Relaxed crystal structures

Hf4S5 (I4/mmm), relaxed in r2SCAN+rVV10:
{"group": "I4/mmm", "cell": {"a": 3.566, "c": 25.82}, "sites": [["Hf", "4e", 0, 0, 0.0935], ["Hf", "4e", 0, 0, 0.3183], ["S", "2a", 0, 0, 0], ["S", "4e", 0, 0, 0.2038], ["S", "4e", 0, 0, 0.4157]]}

Hf4S5 (I4/m), relaxed in r2SCAN+rVV10:
{"group": "I4/m", "cell": {"a": 8.003, "c": 5.064}, "sites": [["Hf", "8h", 0.1918, 0.4139, 0], ["S", "2b", 0, 0, 0.5], ["S", "8h", 0.2793, 0.098, 0]]}

Hf4S5 (P63/mmc), relaxed in r2SCAN+rVV10:
{"group": "P6_3/mmc", "cell": {"a": 3.444, "c": 32.269}, "sites": [["Hf", "4e", 0, 0, 0.1973], ["Hf", "4e", 0, 0, 0.0912], ["S", "2c", "1/3", "2/3", 0.25], ["S", "4f", "1/3", "2/3", 0.1451], ["S", "4f", "2/3", "1/3", 0.0448]]}

Hf4S5 (Pmn21), relaxed in r2SCAN+rVV10:
{"group": "Pmn2_1", "cell": {"a": 3.427, "b": 16.415, "c": 5.968}, "sites": [["Hf", "2a", 0, -0.0014, 0.0162], ["Hf", "2a", 0, 0.198, 0], ["Hf", "2a", 0, 0.3967, -0.0094], ["Hf", "2a", 0, 0.6045, -0.0172], ["S", "2a", 0, 0.099, 0.6822], ["S", "2a", 0, 0.8981, 0.6819], ["S", "2a", 0, 0.2967, 0.3217], ["S", "2a", 0, 0.7054, 0.3169], ["S", "2a", 0, 0.5005, 0.3198]]}

Hf4S5 (Pmn21), relaxed in r2SCAN+rVV10:
{"group": "Pmn2_1", "cell": {"a": 3.476, "b": 15.811, "c": 5.978}, "sites": [["Hf", "2a", 0, -0.0017, 0.3333], ["Hf", "2a", 0, 0.196, -0.0084], ["Hf", "2a", 0, 0.3935, 0.6465], ["Hf", "2a", 0, 0.6077, 0.6467], ["S", "2a", 0, 0.1023, 0.6581], ["S", "2a", 0, 0.8971, 0.6771], ["S", "2a", 0, 0.2918, 0.3211], ["S", "2a", 0, 0.7096, 0.3058], ["S", "2a", 0, 0.4996, 0.3131]]}

Hf4S5 (Pca21), relaxed in r2SCAN+rVV10:
{"group": "Pca2_1", "cell": {"a": 6.91, "b": 15.772, "c": 6.021}, "sites": [["Hf", "4a", 0.1256, 0, 0.3333], ["Hf", "4a", 0.1115, 0.1967, 0.0033], ["Hf", "4a", 0.1261, 0.3926, 0.6746], ["Hf", "4a", 0.1245, 0.6076, 0.6679], ["S", "4a", 0.1177, 0.1033, 0.6607], ["S", "4a", 0.1306, 0.8977, 0.672], ["S", "4a", 0.1183, 0.2905, 0.345], ["S", "4a", 0.1305, 0.7088, 0.3326], ["S", "4a", 0.1249, 0.5004, 0.3376]]}

Hf4S5 (Pmn21), no spin, relaxed in r2SCAN+rVV10:
{"group": "Pmn2_1", "cell": {"a": 3.474, "b": 15.928, "c": 5.987}, "sites": [["Hf", "2a", 0, -0.0016, 0.0134], ["Hf", "2a", 0, 0.2043, 0], ["Hf", "2a", 0, 0.3945, 0.6567], ["Hf", "2a", 0, 0.6078, 0.6566], ["S", "2a", 0, 0.1013, 0.6802], ["S", "2a", 0, 0.8973, 0.6742], ["S", "2a", 0, 0.293, 0.3356], ["S", "2a", 0, 0.7067, 0.312], ["S", "2a", 0, 0.4991, 0.3229]]}

Hf4S5 (Cm), relaxed in r2SCAN+rVV10:
{"group": "Cm", "cell": {"a": 6.058, "b": 17.271, "c": 6.665, "beta": 108.53}, "sites": [["Hf", "2a", 0, 0, 0], ["Hf", "4b", 0.0112, 0.2032, -0.0022], ["Hf", "4b", 0.0003, 0.4015, -0.0042], ["Hf", "2a", 0.1782, 0, 0.5136], ["Hf", "4b", 0.185, 0.1966, 0.5202], ["S", "2a", 0.7619, 0, 0.2545], ["S", "4b", 0.7642, 0.1985, 0.263], ["S", "4b", 0.7631, 0.399, 0.2594], ["S", "2a", 0.59, 0, 0.7404], ["S", "4b", 0.6003, 0.1954, 0.7457], ["S", "4b", 0.5717, 0.4005, 0.7464]]}

Hf4S5 (Cm), relaxed in r2SCAN+rVV10:
{"group": "Cm", "cell": {"a": 5.978, "b": 10.354, "c": 32.152, "beta": 93.57}, "sites": [["Hf", "2a", 0, 0, 0], ["Hf", "4b", -0.0005, 0.3333, -0.0011], ["Hf", "2a", 0.0351, 0, 0.1053], ["Hf", "4b", 0.0351, 0.3333, 0.1055], ["Hf", "2a", 0.0704, 0, 0.211], ["Hf", "4b", 0.0704, 0.3333, 0.2111], ["Hf", "2a", 0.1058, 0, 0.3168], ["Hf", "4b", 0.1057, 0.3333, 0.3166], ["Hf", "2a", 0.1412, 0, 0.4221], ["Hf", "4b", 0.1413, 0.3333, 0.4232], ["Hf", "2a", 0.175, 0, 0.5231], ["Hf", "2a", 0.5406, 0, 0.6146], ["Hf", "4b", 0.5363, 0.3315, 0.6156], ["Hf", "2a", 0.5707, 0, 0.7171], ["Hf", "2a", 0.268, 0, 0.8065], ["Hf", "4b", 0.2694, 0.3264, 0.8065], ["Hf", "2a", 0.969, 0, 0.8985], ["S", "2a", 0.3529, 0, 0.053], ["S", "4b", 0.35, 0.3325, 0.053], ["S", "2a", 0.3861, 0, 0.1583], ["S", "4b", 0.3861, 0.3334, 0.1583], ["S", "2a", 0.4213, 0, 0.2638], ["S", "4b", 0.4214, 0.3334, 0.2638], ["S", "2a", 0.4586, 0, 0.3692], ["S", "4b", 0.4557, 0.3324, 0.3692], ["S", "2a", 0.4895, 0, 0.4726], ["S", "4b", 0.4922, 0.3343, 0.4725], ["S", "2a", 0.8468, 0, 0.5663], ["S", "4b", 0.8585, 0.3275, 0.5662], ["S", "2a", 0.2201, 0, 0.6639], ["S", "4b", 0.221, 0.3332, 0.665], ["S", "2a", 0.9288, 0, 0.7585], ["S", "4b", 0.9121, 0.3273, 0.7567], ["S", "2a", 0.6116, 0, 0.8543], ["S", "4b", 0.6245, 0.328, 0.8569], ["S", "2a", 0.315, 0, 0.9496], ["S", "4b", 0.3168, 0.3345, 0.9496]]}

Hf4S5 (Cm), no spin, relaxed in r2SCAN+rVV10:
{"group": "Cm", "cell": {"a": 5.941, "b": 10.293, "c": 32.434, "beta": 90}, "sites": [["Hf", "2a", 0, 0, 0], ["Hf", "4b", 0.0021, 0.3341, 0], ["Hf", "2a", 0.0017, 0, 0.1057], ["Hf", "4b", 0.0015, 0.3331, 0.1055], ["Hf", "2a", 0.002, 0, 0.2106], ["Hf", "4b", 0.0013, 0.3332, 0.2118], ["Hf", "2a", 0.0012, 0, 0.3124], ["Hf", "2a", 0.3333, 0, 0.4034], ["Hf", "4b", 0.3352, 0.3339, 0.4033], ["Hf", "2a", 0.3356, 0, 0.5087], ["Hf", "4b", 0.3341, 0.333, 0.5099], ["Hf", "2a", 0.3347, 0, 0.6106], ["Hf", "2a", 0.6668, 0, 0.7019], ["Hf", "4b", 0.6686, 0.3338, 0.7018], ["Hf", "2a", 0.669, 0, 0.8072], ["Hf", "4b", 0.6675, 0.333, 0.8084], ["Hf", "2a", 0.668, 0, 0.9089], ["S", "2a", 0.3357, 0, 0.0535], ["S", "4b", 0.3344, 0.3339, 0.0535], ["S", "2a", 0.337, 0, 0.158], ["S", "4b", 0.3338, 0.3326, 0.158], ["S", "2a", 0.3331, 0, 0.2605], ["S", "4b", 0.3355, 0.3343, 0.2605], ["S", "2a", 0.6578, 0, 0.3539], ["S", "4b", 0.6731, 0.3283, 0.3539], ["S", "2a", 0.6711, 0, 0.4566], ["S", "4b", 0.6663, 0.3327, 0.4566], ["S", "2a", 0.6665, 0, 0.559], ["S", "4b", 0.6688, 0.3345, 0.5589], ["S", "2a", -0.0085, 0, 0.6524], ["S", "4b", 0.0064, 0.3284, 0.6524], ["S", "2a", 0.0047, 0, 0.7551], ["S", "4b", -0.0002, 0.3327, 0.755], ["S", "2a", -0.0001, 0, 0.8575], ["S", "4b", 0.0022, 0.3345, 0.8574], ["S", "2a", 0.3247, 0, 0.9508], ["S", "4b", 0.3398, 0.3283, 0.9508]]}

Hf4S5 (Cm), relaxed in r2SCAN+rVV10:
{"group": "Cm", "cell": {"a": 5.951, "b": 17.214, "c": 9.877, "beta": 101.84}, "sites": [["Hf", "2a", 0, 0, 0], ["Hf", "4b", -0.0012, 0.1992, 0.002], ["Hf", "4b", 0.0023, 0.3991, 0.0029], ["Hf", "2a", 0.1263, 0, 0.3576], ["Hf", "4b", 0.1217, 0.1994, 0.3585], ["Hf", "4b", 0.1191, 0.3996, 0.3542], ["Hf", "4b", 0.2334, 0.3954, 0.6958], ["S", "2a", 0.732, 0, 0.1807], ["S", "4b", 0.7291, 0.2008, 0.1806], ["S", "4b", 0.7251, 0.4003, 0.1795], ["S", "2a", 0.845, 0, 0.5246], ["S", "4b", 0.843, 0.1996, 0.5233], ["S", "4b", 0.8465, 0.4, 0.5234], ["S", "2a", 0.598, 0, 0.8368], ["S", "4b", 0.6049, 0.2041, 0.837], ["S", "4b", 0.622, 0.3998, 0.8361]]}

Hf4S5 (Amm2), no spin, relaxed in r2SCAN+rVV10:
{"group": "Amm2", "cell": {"a": 19.34, "b": 17.208, "c": 5.954}, "sites": [["S", "2a", 0, 0, 0.3333], ["S", "4d", 0, 0.2016, 0.336], ["S", "4d", 0, 0.4001, 0.3397], ["Hf", "4c", 0.0892, 0, -0.001], ["Hf", "8f", 0.0894, 0.1994, 0.0045], ["Hf", "8f", 0.0873, 0.3995, 0.0045], ["S", "4c", 0.1726, 0, 0.3372], ["S", "8f", 0.1719, 0.1997, 0.3384], ["S", "8f", 0.1719, 0.4001, 0.3349], ["Hf", "8f", 0.2576, 0.395, 0.0073], ["S", "4c", 0.3284, 0, 0.6901], ["S", "8f", 0.3289, 0.2039, 0.6843], ["S", "8f", 0.3284, 0.3998, 0.6669], ["Hf", "4c", 0.4105, 0, 0.3447], ["Hf", "8f", 0.4114, 0.1991, 0.3464], ["Hf", "8f", 0.4118, 0.3994, 0.3434], ["S", "2b", 0.5, 0, 0.6743], ["S", "4e", 0.5, 0.2, 0.6774], ["S", "4e", 0.5, 0.4004, 0.6804]]}

Hf4S5 (Cm), relaxed in r2SCAN+rVV10:
{"group": "Cm", "cell": {"a": 5.945, "b": 17.167, "c": 13.198, "beta": 98.66}, "sites": [["Hf", "2a", 0, 0, 0], ["Hf", "4b", -0.0036, 0.2005, -0.0019], ["Hf", "4b", 0.0021, 0.3993, -0.0016], ["Hf", "2a", 0.0878, 0, 0.2629], ["Hf", "4b", 0.0877, 0.1999, 0.2625], ["Hf", "4b", 0.0876, 0.4001, 0.2628], ["Hf", "2a", 0.1747, 0, 0.5231], ["Hf", "4b", 0.1792, 0.2026, 0.5291], ["Hf", "4b", 0.1759, 0.3983, 0.5277], ["Hf", "2a", 0.2585, 0, 0.778], ["S", "2a", 0.7103, 0, 0.1328], ["S", "4b", 0.7108, 0.2, 0.1338], ["S", "4b", 0.7122, 0.4002, 0.1328], ["S", "2a", 0.795, 0, 0.3928], ["S", "4b", 0.7976, 0.2006, 0.3916], ["S", "4b", 0.7991, 0.3988, 0.3922], ["S", "2a", 0.886, 0, 0.6467], ["S", "4b", 0.885, 0.1985, 0.6454], ["S", "4b", 0.8812, 0.4013, 0.6469], ["S", "2a", 0.6378, 0, 0.8777], ["S", "4b", 0.6252, 0.2003, 0.8807], ["S", "4b", 0.6205, 0.3961, 0.8778]]}

Hf4S5 (Pm), relaxed in r2SCAN+rVV10:
{"group": "Pm", "cell": {"a": 5.948, "b": 3.457, "c": 16.205, "beta": 96.55}, "sites": [["Hf", "1a", 0, 0, 0], ["Hf", "1a", 0.0622, 0, 0.2123], ["Hf", "1a", 0.1286, 0, 0.4227], ["Hf", "1a", 0.5357, 0, 0.6144], ["Hf", "1b", 0.4208, 0.5, 0.7965], ["Hf", "1b", 0.4944, 0.5, 0.0011], ["Hf", "1b", 0.5629, 0.5, 0.2119], ["Hf", "1b", 0.6279, 0.5, 0.4244], ["S", "1a", 0.2181, 0, 0.7073], ["S", "1a", 0.6307, 0, 0.8992], ["S", "1a", 0.6971, 0, 0.1069], ["S", "1a", 0.7594, 0, 0.317], ["S", "1a", 0.8376, 0, 0.5222], ["S", "1b", 0.1313, 0.5, 0.9007], ["S", "1b", 0.1952, 0.5, 0.1071], ["S", "1b", 0.2627, 0.5, 0.3162], ["S", "1b", 0.3152, 0.5, 0.5232], ["S", "1b", 0.7372, 0.5, 0.7084]]}

Hf7S9 (Cm), relaxed in r2SCAN+rVV10:
{"group": "Cm", "cell": {"a": 5.956, "b": 10.315, "c": 9.866, "beta": 101.62}, "sites": [["Hf", "2a", 0, 0, 0], ["Hf", "4b", -0.0014, 0.3337, -0.0005], ["Hf", "2a", 0.1169, 0, 0.3529], ["Hf", "4b", 0.1184, 0.3333, 0.357], ["Hf", "2a", 0.2307, 0, 0.6942], ["S", "2a", 0.722, 0, 0.178], ["S", "4b", 0.7269, 0.3327, 0.178], ["S", "2a", 0.8417, 0, 0.521], ["S", "4b", 0.8386, 0.3344, 0.5209], ["S", "2a", 0.6203, 0, 0.8344], ["S", "4b", 0.6057, 0.3286, 0.8343]]}
